Relaxed structures from a DFT study of an adlayer of Cp on Mo(321)

They can include metastable forms and reference structures, such as a clean host or a free molecule. Learned potentials proposed many of the starting structures, and made any amorphous part.

A slab (C15H15Mo66), relaxed in rev-vdW-DF2 with the first 30 atoms held:
96
Lattice="9.9571 0 0 -1.9914 11.1768 0 0 0 27.5" pbc="T T F"
Mo 0 0 6
Mo 7.966 1.863 6
Mo 5.974 3.726 6
Mo 3.983 5.588 6
Mo 1.991 7.451 6
Mo 0 9.314 6
Mo 2.987 0.532 6.841
Mo 0.996 2.395 6.841
Mo 8.961 4.258 6.841
Mo 6.97 6.121 6.841
Mo 4.978 7.983 6.841
Mo 2.987 9.846 6.841
Mo 5.974 1.065 7.683
Mo 3.983 2.927 7.683
Mo 1.991 4.79 7.683
Mo 0 6.653 7.683
Mo 7.966 8.516 7.683
Mo 5.974 10.379 7.683
Mo 8.961 1.597 8.525
Mo 6.97 3.46 8.525
Mo 4.978 5.322 8.525
Mo 2.987 7.185 8.525
Mo 0.996 9.048 8.525
Mo -0.996 10.911 8.525
Mo 3.983 0.266 9.366
Mo 1.991 2.129 9.366
Mo 0 3.992 9.366
Mo 7.966 5.854 9.366
Mo 5.974 7.717 9.366
Mo 3.983 9.58 9.366
Mo 6.991 0.798 10.226
Mo 5.001 2.661 10.226
Mo 3.011 4.522 10.227
Mo 1.02 6.387 10.222
Mo -0.973 8.245 10.223
Mo 6.993 10.113 10.219
Mo 0.041 1.315 11.063
Mo 8.004 3.165 11.069
Mo 6.017 5.035 11.071
Mo 4.028 6.885 11.069
Mo 2.037 8.76 11.065
Mo 0.041 10.611 11.059
Mo 4.97 0.025 11.903
Mo 3.008 1.855 11.885
Mo 0.989 3.755 11.905
Mo -0.973 5.581 11.887
Mo 6.963 7.475 11.906
Mo 5.003 9.306 11.886
Mo 7.973 0.478 12.756
Mo 5.983 2.39 12.785
Mo 3.996 4.197 12.776
Mo 2.011 6.117 12.772
Mo 0.012 7.925 12.763
Mo 7.976 9.848 12.764
Mo 1.011 1.094 13.441
Mo 8.93 2.958 13.464
Mo 6.989 4.811 13.462
Mo 4.962 6.676 13.467
Mo 3.017 8.535 13.459
Mo 0.969 10.398 13.455
Mo 1.955 3.404 14.192
Mo 7.951 7.148 14.19
Mo 3.953 10.853 14.184
Mo 3.91 1.558 14.502
Mo -0.024 5.337 14.493
Mo 5.969 9.072 14.494
H -1.781 10.551 15.993
H 2.441 6.279 16.118
H 8.306 7.892 16.244
C 7.369 8.462 16.23
C 7.335 9.899 16.214
C 4.968 0.55 16.281
C 1.125 4.457 16.285
C 1.457 5.854 16.299
C 5.245 1.953 16.438
H 6.217 2.432 16.35
H 1.861 3.649 16.374
H 3.708 10.909 16.356
C 3.557 0.341 16.482
H 1.068 10.551 16.53
C -0.275 4.32 16.594
C 0.27 6.567 16.574
H 0.217 7.65 16.643
C 6.074 7.984 16.634
C 6.022 10.297 16.57
H 7.699 0.153 16.696
C 2.976 1.611 16.737
C 4.012 2.6 16.697
H 9.148 3.383 16.739
C -0.799 5.631 16.759
H 5.789 6.947 16.793
C 5.247 9.119 16.821
H 3.898 3.669 16.858
H 1.929 1.767 16.984
H 8.137 5.862 17.052
H 4.205 9.078 17.131

A slab (C15H15Mo66), relaxed in rev-vdW-DF2 with the first 30 atoms held:
96
Lattice="9.9571 0 0 -1.9914 11.1768 0 0 0 27.5" pbc="T T F"
Mo 0 0 6
Mo 7.966 1.863 6
Mo 5.974 3.726 6
Mo 3.983 5.588 6
Mo 1.991 7.451 6
Mo 0 9.314 6
Mo 2.987 0.532 6.841
Mo 0.996 2.395 6.841
Mo 8.961 4.258 6.841
Mo 6.97 6.121 6.841
Mo 4.978 7.983 6.841
Mo 2.987 9.846 6.841
Mo 5.974 1.065 7.683
Mo 3.983 2.927 7.683
Mo 1.991 4.79 7.683
Mo 0 6.653 7.683
Mo 7.966 8.516 7.683
Mo 5.974 10.379 7.683
Mo 8.961 1.597 8.525
Mo 6.97 3.46 8.525
Mo 4.978 5.322 8.525
Mo 2.987 7.185 8.525
Mo 0.996 9.048 8.525
Mo -0.996 10.911 8.525
Mo 3.983 0.266 9.366
Mo 1.991 2.129 9.366
Mo 0 3.992 9.366
Mo 7.966 5.854 9.366
Mo 5.974 7.717 9.366
Mo 3.983 9.58 9.366
Mo 6.992 0.8 10.214
Mo 4.997 2.67 10.219
Mo 3.004 4.523 10.228
Mo 1.02 6.379 10.234
Mo -0.972 8.251 10.207
Mo 6.994 10.122 10.206
Mo 2.016 8.776 11.046
Mo 0.046 1.316 11.055
Mo 8.007 3.174 11.065
Mo 5.997 5.05 11.077
Mo 4.009 6.899 11.069
Mo 0.039 10.63 11.081
Mo 6.983 7.456 11.841
Mo 4.994 9.302 11.849
Mo 3.034 1.871 11.883
Mo -0.971 5.592 11.872
Mo 3.016 11.169 11.869
Mo 1.004 3.718 11.953
Mo 7.989 0.507 12.734
Mo 6.025 2.378 12.749
Mo 7.976 9.817 12.718
Mo 4.002 4.255 12.804
Mo 2.003 6.082 12.774
Mo 0.045 7.943 12.754
Mo 8.925 2.955 13.447
Mo 6.99 4.814 13.443
Mo 3.032 8.545 13.519
Mo 0.979 1.053 13.586
Mo 4.968 6.682 13.571
Mo 1.02 10.42 13.559
Mo 3.989 1.579 14.207
Mo 7.986 7.179 14.171
Mo 6.031 9.044 14.248
Mo 1.979 3.402 14.331
Mo 4.007 10.874 14.27
Mo -0.088 5.34 14.508
C 3.802 7.507 15.57
C -0.17 10.749 15.59
H -0.286 9.666 15.69
C 0.703 0.461 15.778
H 3.133 6.692 15.842
C 3.388 8.936 15.78
H 9.63 0.153 15.941
C 3.076 0.288 15.895
C 5.22 7.405 15.946
C 1.221 1.775 16.003
C 2.697 1.731 16.117
C 4.631 9.665 16.199
H 5.653 6.467 16.293
C -0.763 6.706 16.343
H 2.458 9.114 16.331
H -1.166 7.731 16.384
C 5.69 8.688 16.411
H 0.616 2.509 16.518
H 7.359 5.396 16.526
C 8.441 5.495 16.483
C 0.628 6.373 16.466
H 1.431 7.1 16.494
C -0.601 4.424 16.645
H 1.815 11.007 16.567
C 0.735 4.959 16.663
H 9.042 3.398 16.811
H 4.601 10.57 16.824
H 3.196 2.269 16.932
H 1.645 4.433 16.954
H 6.554 8.839 17.06

A slab (C15H15Mo66), relaxed in rev-vdW-DF2 with the first 30 atoms held:
96
Lattice="9.9571 0 0 -1.9914 11.1768 0 0 0 27.5" pbc="T T F"
Mo 0 0 6
Mo 7.966 1.863 6
Mo 5.974 3.726 6
Mo 3.983 5.588 6
Mo 1.991 7.451 6
Mo 0 9.314 6
Mo 2.987 0.532 6.841
Mo 0.996 2.395 6.841
Mo 8.961 4.258 6.841
Mo 6.97 6.121 6.841
Mo 4.978 7.983 6.841
Mo 2.987 9.846 6.841
Mo 5.974 1.065 7.683
Mo 3.983 2.927 7.683
Mo 1.991 4.79 7.683
Mo 0 6.653 7.683
Mo 7.966 8.516 7.683
Mo 5.974 10.379 7.683
Mo 8.961 1.597 8.525
Mo 6.97 3.46 8.525
Mo 4.978 5.322 8.525
Mo 2.987 7.185 8.525
Mo 0.996 9.048 8.525
Mo -0.996 10.911 8.525
Mo 3.983 0.266 9.366
Mo 1.991 2.129 9.366
Mo 0 3.992 9.366
Mo 7.966 5.854 9.366
Mo 5.974 7.717 9.366
Mo 3.983 9.58 9.366
Mo 6.993 0.802 10.216
Mo 5.004 2.67 10.209
Mo 3.003 4.521 10.221
Mo 1.017 6.384 10.225
Mo -0.972 8.247 10.222
Mo 6.992 10.113 10.232
Mo 0.034 1.319 11.032
Mo 8.012 3.165 11.08
Mo 6.019 5.035 11.069
Mo 4.023 6.888 11.056
Mo 2.02 8.773 11.067
Mo 0.033 10.622 11.059
Mo 4.993 0.025 11.87
Mo 3.006 1.859 11.865
Mo 0.994 3.735 11.923
Mo -0.974 5.588 11.892
Mo 6.964 7.465 11.908
Mo 4.996 9.308 11.882
Mo 7.979 9.831 12.736
Mo 8 0.485 12.763
Mo 6.001 2.384 12.786
Mo 3.994 4.216 12.77
Mo 2.002 6.097 12.762
Mo 0.001 7.941 12.759
Mo 3.007 8.527 13.411
Mo 1.036 1.091 13.496
Mo 8.945 2.959 13.457
Mo 6.986 4.812 13.476
Mo 4.944 6.659 13.452
Mo 0.989 10.403 13.539
Mo 7.917 7.149 14.214
Mo 4.004 10.907 14.189
Mo 4.029 1.594 14.297
Mo 1.994 3.409 14.313
Mo -0.007 5.364 14.48
Mo 5.873 9.024 14.484
C -0.278 11.163 15.508
H -1.002 10.383 15.719
C 1.346 1.412 15.773
H 1.737 7.378 15.893
C 1.136 10.997 15.886
C 1.077 6.552 16.147
C 2.597 2.081 16.247
H 1.551 10.034 16.195
H 0.397 1.586 16.291
H 2.496 4.843 16.309
C 1.456 5.184 16.318
C 3.628 1.069 16.415
C -0.327 6.655 16.402
C 4.804 9.727 16.41
H 8.43 0.097 16.531
H -0.866 7.596 16.5
H 4.019 7.607 16.503
C 4.867 8.286 16.469
C 6.149 10.226 16.523
C 6.238 7.916 16.592
C 7.019 9.113 16.635
H 3.894 10.328 16.556
C 0.282 4.449 16.706
C -0.809 5.35 16.747
H 6.596 6.898 16.746
H 8.085 9.18 16.822
H 2.586 2.911 16.956
H 0.232 3.401 16.98
H 8.126 5.084 17.003
H 4.476 1.169 17.094

A slab (C20H20Mo66), relaxed in rev-vdW-DF2 with the first 30 atoms held:
106
Lattice="9.9571 0 0 -1.9914 11.1768 0 0 0 27.5" pbc="T T F"
Mo 0 0 6
Mo 7.966 1.863 6
Mo 5.974 3.726 6
Mo 3.983 5.588 6
Mo 1.991 7.451 6
Mo 0 9.314 6
Mo 2.987 0.532 6.841
Mo 0.996 2.395 6.841
Mo 8.961 4.258 6.841
Mo 6.97 6.121 6.841
Mo 4.978 7.983 6.841
Mo 2.987 9.846 6.841
Mo 5.974 1.065 7.683
Mo 3.983 2.927 7.683
Mo 1.991 4.79 7.683
Mo 0 6.653 7.683
Mo 7.966 8.516 7.683
Mo 5.974 10.379 7.683
Mo 8.961 1.597 8.525
Mo 6.97 3.46 8.525
Mo 4.978 5.322 8.525
Mo 2.987 7.185 8.525
Mo 0.996 9.048 8.525
Mo -0.996 10.911 8.525
Mo 3.983 0.266 9.366
Mo 1.991 2.129 9.366
Mo 0 3.992 9.366
Mo 7.966 5.854 9.366
Mo 5.974 7.717 9.366
Mo 3.983 9.58 9.366
Mo 6.989 0.81 10.224
Mo 5.001 2.661 10.219
Mo 3.012 4.514 10.234
Mo 1.02 6.383 10.218
Mo -0.975 8.247 10.211
Mo 6.992 10.105 10.219
Mo 0.045 1.325 11.039
Mo 4.019 6.883 11.039
Mo 8.005 3.171 11.066
Mo 6.018 5.023 11.081
Mo 2.018 8.773 11.067
Mo 0.039 10.639 11.068
Mo 4.993 0.026 11.889
Mo 3.048 1.871 11.88
Mo 1.012 3.736 11.916
Mo -0.96 5.575 11.901
Mo 6.971 7.45 11.897
Mo 4.983 9.282 11.872
Mo 8.005 0.423 12.712
Mo 0.011 7.946 12.715
Mo 7.962 9.81 12.715
Mo 3.992 4.235 12.774
Mo 2.003 6.099 12.769
Mo 6.029 2.401 12.85
Mo 8.937 2.93 13.431
Mo 2.991 8.529 13.409
Mo 0.97 1.046 13.505
Mo 7.002 4.844 13.55
Mo 4.952 6.666 13.458
Mo 1.024 10.429 13.587
Mo 7.949 7.18 14.187
Mo 4.013 10.898 14.173
Mo 3.891 1.628 14.349
Mo 1.949 3.4 14.311
Mo 0.075 5.456 14.52
Mo 5.839 8.94 14.503
C 7.096 2.957 14.965
C 6.111 1.81 15.237
H 8.156 2.603 15.246
H -0.493 9.633 15.524
C -0.385 10.719 15.472
H 9.37 0.057 15.624
C 0.445 0.393 15.592
H 6.728 0.9 15.591
H 2.548 6.869 15.596
C 6.62 4.07 15.818
C 2.812 0.28 15.898
C 0.894 1.712 15.868
C 1.659 6.374 15.975
H 4.632 6.53 16.02
C 2.351 1.709 16.114
H 7.283 4.873 16.134
C 5.135 7.498 16.141
C 5.172 2.32 16.246
C 1.546 4.962 16.248
H 0.212 2.446 16.278
H 2.431 4.301 16.324
H 7.275 6.835 16.313
C 6.564 7.67 16.278
H 0.245 8.064 16.324
C 0.444 6.997 16.361
C 5.502 3.659 16.547
C 4.53 8.752 16.496
H 3.461 8.947 16.577
H 1.492 11.005 16.639
C 6.819 9.007 16.721
C 5.571 9.669 16.832
C 0.258 4.756 16.867
C -0.402 5.998 16.924
H 4.684 1.671 16.974
H 2.716 2.222 17.01
H 7.789 9.428 16.965
H 5.429 10.692 17.174
H -0.128 3.841 17.302
H 5 4.266 17.304
H 8.601 6.165 17.414

A slab (C20H20Mo66), relaxed in rev-vdW-DF2 with the first 30 atoms held:
106
Lattice="9.9571 0 0 -1.9914 11.1768 0 0 0 27.5" pbc="T T F"
Mo 0 0 6
Mo 7.966 1.863 6
Mo 5.974 3.726 6
Mo 3.983 5.588 6
Mo 1.991 7.451 6
Mo 0 9.314 6
Mo 2.987 0.532 6.841
Mo 0.996 2.395 6.841
Mo 8.961 4.258 6.841
Mo 6.97 6.121 6.841
Mo 4.978 7.983 6.841
Mo 2.987 9.846 6.841
Mo 5.974 1.065 7.683
Mo 3.983 2.927 7.683
Mo 1.991 4.79 7.683
Mo 0 6.653 7.683
Mo 7.966 8.516 7.683
Mo 5.974 10.379 7.683
Mo 8.961 1.597 8.525
Mo 6.97 3.46 8.525
Mo 4.978 5.322 8.525
Mo 2.987 7.185 8.525
Mo 0.996 9.048 8.525
Mo -0.996 10.911 8.525
Mo 3.983 0.266 9.366
Mo 1.991 2.129 9.366
Mo 0 3.992 9.366
Mo 7.966 5.854 9.366
Mo 5.974 7.717 9.366
Mo 3.983 9.58 9.366
Mo 6.987 0.803 10.223
Mo 5.011 2.665 10.211
Mo 3.011 4.518 10.222
Mo 1.014 6.39 10.218
Mo -0.984 8.255 10.235
Mo 6.988 10.097 10.226
Mo 0.031 1.313 11.021
Mo 4.016 6.884 11.037
Mo 8.008 3.162 11.08
Mo 6.022 5.029 11.066
Mo 2.018 8.779 11.072
Mo 0.032 10.627 11.052
Mo 5.003 0.034 11.887
Mo 3.04 1.849 11.859
Mo 1.011 3.739 11.904
Mo -0.96 5.563 11.895
Mo 6.971 7.457 11.918
Mo 4.999 9.287 11.889
Mo 8.009 0.417 12.74
Mo 0.008 7.899 12.738
Mo 6.015 2.392 12.838
Mo 3.985 4.211 12.75
Mo 2 6.106 12.757
Mo 7.98 9.821 12.829
Mo 1.004 1.097 13.441
Mo 4.934 6.656 13.45
Mo 2.998 8.51 13.412
Mo 8.93 2.906 13.464
Mo 6.985 4.847 13.529
Mo 1.014 10.352 13.607
Mo 1.981 3.412 14.246
Mo 7.938 7.128 14.208
Mo 3.996 10.902 14.192
Mo 3.862 1.603 14.347
Mo 0.055 5.351 14.502
Mo 5.787 8.925 14.544
C 7.015 2.989 14.976
H 8.145 9.936 15.061
C -0.93 10.613 15.111
C 6.022 1.849 15.258
H 8.066 2.672 15.31
C 0.866 0.816 15.607
C 0.356 10.083 15.609
H 6.623 0.952 15.653
C 6.474 4.137 15.746
H 2.13 7.066 15.89
C 3.123 0.099 15.977
C 2.208 1.288 16.029
H 7.058 5.027 15.974
H 2.648 4.446 16.148
H 4.703 6.47 16.058
H 0.443 9.138 16.144
H -0.048 1.079 16.151
C 5.029 2.397 16.211
C 1.638 4.895 16.203
C 1.397 6.313 16.158
C 5.148 7.462 16.195
C 6.561 7.743 16.361
C 5.342 3.755 16.452
H 7.343 6.978 16.475
C 4.439 8.671 16.503
H 3.358 8.788 16.545
C 0.055 6.537 16.578
C 0.441 4.259 16.679
H 1.942 11.155 16.705
H -0.404 7.506 16.759
C 6.689 9.112 16.777
C 5.392 9.674 16.846
H 2.294 1.967 16.885
H 0.309 3.202 16.891
C -0.525 5.269 16.888
H 4.551 1.799 16.988
H 7.613 9.621 17.037
H 4.807 4.396 17.157
H 5.161 10.685 17.174
H 8.437 5.093 17.285

A slab (C20H20Mo66), relaxed in rev-vdW-DF2 with the first 30 atoms held:
106
Lattice="9.9571 0 0 -1.9914 11.1768 0 0 0 27.5" pbc="T T F"
Mo 0 0 6
Mo 7.966 1.863 6
Mo 5.974 3.726 6
Mo 3.983 5.588 6
Mo 1.991 7.451 6
Mo 0 9.314 6
Mo 2.987 0.532 6.841
Mo 0.996 2.395 6.841
Mo 8.961 4.258 6.841
Mo 6.97 6.121 6.841
Mo 4.978 7.983 6.841
Mo 2.987 9.846 6.841
Mo 5.974 1.065 7.683
Mo 3.983 2.927 7.683
Mo 1.991 4.79 7.683
Mo 0 6.653 7.683
Mo 7.966 8.516 7.683
Mo 5.974 10.379 7.683
Mo 8.961 1.597 8.525
Mo 6.97 3.46 8.525
Mo 4.978 5.322 8.525
Mo 2.987 7.185 8.525
Mo 0.996 9.048 8.525
Mo -0.996 10.911 8.525
Mo 3.983 0.266 9.366
Mo 1.991 2.129 9.366
Mo 0 3.992 9.366
Mo 7.966 5.854 9.366
Mo 5.974 7.717 9.366
Mo 3.983 9.58 9.366
Mo 6.977 0.814 10.231
Mo 4.999 2.666 10.223
Mo 3.015 4.525 10.226
Mo 1.019 6.384 10.214
Mo -0.979 8.252 10.207
Mo 6.99 10.116 10.2
Mo 0.039 1.312 11.046
Mo 2.033 8.762 11.017
Mo 7.993 3.187 11.06
Mo 5.999 5.037 11.091
Mo 4.017 6.896 11.061
Mo 0.037 10.639 11.073
Mo 4.977 0.011 11.896
Mo 3.036 1.89 11.884
Mo 1.028 3.698 11.875
Mo -0.962 5.588 11.874
Mo 6.988 7.446 11.857
Mo 4.98 9.301 11.856
Mo 8.013 0.461 12.702
Mo 0.032 7.97 12.724
Mo 7.968 9.795 12.728
Mo 4.006 4.249 12.784
Mo 2.002 6.067 12.757
Mo 6.012 2.37 12.885
Mo 8.939 2.938 13.421
Mo 0.999 10.378 13.448
Mo 6.99 4.894 13.526
Mo 3.018 8.514 13.491
Mo 0.987 1.048 13.567
Mo 4.989 6.698 13.577
Mo 1.961 3.409 14.303
Mo 0.059 5.331 14.286
Mo 8.109 7.197 14.345
Mo 6.011 9.021 14.272
Mo 4 10.869 14.268
Mo 3.898 1.612 14.402
C 7.106 3.012 14.94
H 8.164 2.675 15.247
C 6.122 1.881 15.272
H 6.742 0.985 15.61
C 3.662 7.561 15.57
H 0.921 7.84 15.649
H -0.036 9.932 15.64
C -0.111 11.028 15.596
C 0.59 0.505 15.71
C 6.63 4.175 15.716
H 9.578 0.015 15.789
C 3.306 9.003 15.785
H 2.956 6.782 15.862
C 5.085 7.41 15.926
C 0.859 1.881 16.013
H 7.311 4.962 16.047
C 0.169 7.159 16.034
C 2.928 0.719 16.161
H 5.517 6.46 16.238
C 4.557 9.675 16.242
C 2.291 2.063 16.27
C 5.221 2.439 16.292
H 2.369 9.231 16.303
H 0.098 2.57 16.377
C 5.59 8.671 16.418
C 5.524 3.79 16.492
C -1.126 7.574 16.527
C 0.438 5.839 16.554
H -1.438 8.618 16.599
H 1.441 5.426 16.687
H 4.533 10.527 16.93
H 3.566 0.328 16.962
H 2.63 2.798 17.007
H 4.718 1.85 17.051
H 6.44 8.782 17.09
H 5.025 4.428 17.224
C -0.699 5.462 17.347
C 8.333 6.504 17.343
H 9.141 4.513 17.869
H 7.375 6.502 17.862

A slab (C20H20Mo66), relaxed in rev-vdW-DF2 with the first 30 atoms held:
106
Lattice="9.9571 0 0 -1.9914 11.1768 0 0 0 27.5" pbc="T T F"
Mo 0 0 6
Mo 7.966 1.863 6
Mo 5.974 3.726 6
Mo 3.983 5.588 6
Mo 1.991 7.451 6
Mo 0 9.314 6
Mo 2.987 0.532 6.841
Mo 0.996 2.395 6.841
Mo 8.961 4.258 6.841
Mo 6.97 6.121 6.841
Mo 4.978 7.983 6.841
Mo 2.987 9.846 6.841
Mo 5.974 1.065 7.683
Mo 3.983 2.927 7.683
Mo 1.991 4.79 7.683
Mo 0 6.653 7.683
Mo 7.966 8.516 7.683
Mo 5.974 10.379 7.683
Mo 8.961 1.597 8.525
Mo 6.97 3.46 8.525
Mo 4.978 5.322 8.525
Mo 2.987 7.185 8.525
Mo 0.996 9.048 8.525
Mo -0.996 10.911 8.525
Mo 3.983 0.266 9.366
Mo 1.991 2.129 9.366
Mo 0 3.992 9.366
Mo 7.966 5.854 9.366
Mo 5.974 7.717 9.366
Mo 3.983 9.58 9.366
Mo 6.971 0.804 10.217
Mo 5 2.665 10.221
Mo 3.011 4.52 10.232
Mo 1.02 6.384 10.234
Mo -0.975 8.248 10.215
Mo 6.992 10.107 10.205
Mo 0.035 1.319 11.012
Mo 8.001 3.177 11.066
Mo 6 5.042 11.075
Mo 4.012 6.897 11.065
Mo 2.015 8.782 11.064
Mo 0.046 10.617 11.063
Mo 4.984 0.006 11.894
Mo 3.031 1.847 11.88
Mo 1.016 3.718 11.924
Mo -0.952 5.565 11.883
Mo 6.993 7.44 11.861
Mo 4.994 9.293 11.852
Mo 8.008 0.468 12.689
Mo 2.019 6.1 12.749
Mo 7.993 9.822 12.738
Mo 6.009 2.366 12.836
Mo 3.971 4.233 12.777
Mo 0.036 7.916 12.757
Mo 0.955 1.06 13.456
Mo 8.905 2.895 13.457
Mo 6.973 4.848 13.492
Mo 3.044 8.522 13.531
Mo 4.975 6.699 13.562
Mo 0.999 10.363 13.635
Mo 8.014 7.153 14.185
Mo 3.857 1.586 14.342
Mo 1.952 3.406 14.287
Mo 6.051 9.043 14.272
Mo 4.081 10.884 14.255
Mo -0.012 5.306 14.476
C 6.976 3.028 14.955
C 6.016 1.87 15.251
H 8.028 2.739 15.309
H 7.84 10.218 15.548
C -1.2 10.803 15.454
H 6.654 1.004 15.641
C 3.867 7.538 15.562
C 0.814 1.032 15.731
C 6.387 4.175 15.688
C 0.117 10.212 15.664
C 3.458 8.969 15.802
H 6.923 5.109 15.866
H 3.206 6.755 15.913
C 5.294 7.431 15.938
C 3.021 0.148 15.952
C 2.219 1.426 16.021
H 1.345 7.473 16.009
H 0.227 9.236 16.144
H -0.053 1.531 16.164
C 5.017 2.393 16.206
C 0.87 6.527 16.228
H 2.581 5.046 16.274
C 1.507 5.245 16.322
H 5.726 6.499 16.299
C 4.689 9.675 16.261
C 5.269 3.771 16.405
C 5.746 8.701 16.445
H 2.533 9.149 16.361
C -0.528 6.352 16.496
C 0.504 4.289 16.665
H -1.241 7.162 16.702
H 1.842 11.15 16.665
C -0.736 4.959 16.765
H 2.412 2.07 16.89
H 0.667 3.248 16.921
H 4.65 10.537 16.934
H 4.562 1.783 16.987
H 4.696 4.415 17.076
H 8.291 4.487 17.064
H 6.613 8.844 17.092

A slab (C25H25Mo66), relaxed in rev-vdW-DF2 with the first 30 atoms held:
116
Lattice="9.9571 0 0 -1.9914 11.1768 0 0 0 27.5" pbc="T T F"
Mo 0 0 6
Mo 7.966 1.863 6
Mo 5.974 3.726 6
Mo 3.983 5.588 6
Mo 1.991 7.451 6
Mo 0 9.314 6
Mo 2.987 0.532 6.841
Mo 0.996 2.395 6.841
Mo 8.961 4.258 6.841
Mo 6.97 6.121 6.841
Mo 4.978 7.983 6.841
Mo 2.987 9.846 6.841
Mo 5.974 1.065 7.683
Mo 3.983 2.927 7.683
Mo 1.991 4.79 7.683
Mo 0 6.653 7.683
Mo 7.966 8.516 7.683
Mo 5.974 10.379 7.683
Mo 8.961 1.597 8.525
Mo 6.97 3.46 8.525
Mo 4.978 5.322 8.525
Mo 2.987 7.185 8.525
Mo 0.996 9.048 8.525
Mo -0.996 10.911 8.525
Mo 3.983 0.266 9.366
Mo 1.991 2.129 9.366
Mo 0 3.992 9.366
Mo 7.966 5.854 9.366
Mo 5.974 7.717 9.366
Mo 3.983 9.58 9.366
Mo 6.984 0.797 10.203
Mo 4.981 2.665 10.227
Mo 3.001 4.506 10.206
Mo 1.015 6.388 10.213
Mo -0.981 8.256 10.222
Mo 6.983 10.134 10.231
Mo 0.024 1.331 11.046
Mo 8.002 3.161 11.047
Mo 6.015 5.047 11.028
Mo 4.012 6.903 11.034
Mo 2.017 8.775 11.058
Mo 0.032 10.645 11.059
Mo 2.987 1.852 11.89
Mo 1.024 3.746 11.896
Mo -0.965 5.582 11.872
Mo 6.968 7.451 11.855
Mo 5.005 9.313 11.881
Mo 3.018 11.172 11.865
Mo 5.993 2.352 12.737
Mo 1.991 6.081 12.738
Mo -0.006 7.927 12.729
Mo 8.002 9.813 12.747
Mo 7.946 0.492 12.825
Mo 4.005 4.277 12.785
Mo 7.005 4.777 13.409
Mo 9.017 2.985 13.542
Mo 4.977 6.676 13.475
Mo 3.019 8.491 13.485
Mo 0.977 1.028 13.58
Mo 1.022 10.39 13.564
Mo 7.919 7.143 14.219
Mo 3.979 1.639 14.303
Mo 1.991 3.531 14.348
Mo 3.909 10.837 14.327
Mo 6.05 8.888 14.36
Mo -0.131 5.379 14.583
C 4.569 4.93 14.926
C 5.525 3.768 15.009
C 7.431 10.919 15.012
C 8.06 0.428 15.054
H 6.603 4.012 15.274
H 5.039 5.892 15.342
H 1.248 7.807 15.28
C 8.367 1.856 15.352
C 1.654 8.804 15.372
H 7.587 9.88 15.399
C 0.447 0.648 15.62
C -0.168 1.953 15.643
C 3.356 4.553 15.712
C 0.827 9.953 15.677
H 7.352 0.023 15.835
C 3.016 9.054 15.837
H 7.616 2.426 15.897
C 4.945 2.755 15.901
H -0.185 9.857 16.061
C 1.769 11.003 16.058
C 3.561 3.171 16.163
H 3.639 8.257 16.228
H 0.262 2.709 16.287
C 3.077 10.417 16.344
H 1.189 0.374 16.365
H 2.917 5.299 16.374
C 8.382 5.961 16.432
C -0.524 6.924 16.428
H -0.66 8.002 16.395
H 7.308 6.183 16.478
H 5.337 9.328 16.485
H 3.414 0.716 16.591
H 5.537 2.184 16.622
C 8.967 4.685 16.701
C 0.701 6.242 16.677
H 1.668 6.712 16.824
C 6.042 8.539 16.805
H 8.411 3.777 16.897
C 0.411 4.865 16.87
H 3.025 2.769 17.029
H 1.121 4.131 17.24
H 4.601 6.807 17.15
H 3.684 10.712 17.205
C 5.489 7.358 17.456
H 7.725 9.876 17.532
C 7.147 8.962 17.658
C 6.263 7.058 18.561
C 7.289 8.054 18.686
H 6.122 6.206 19.225
H 8.05 8.084 19.465
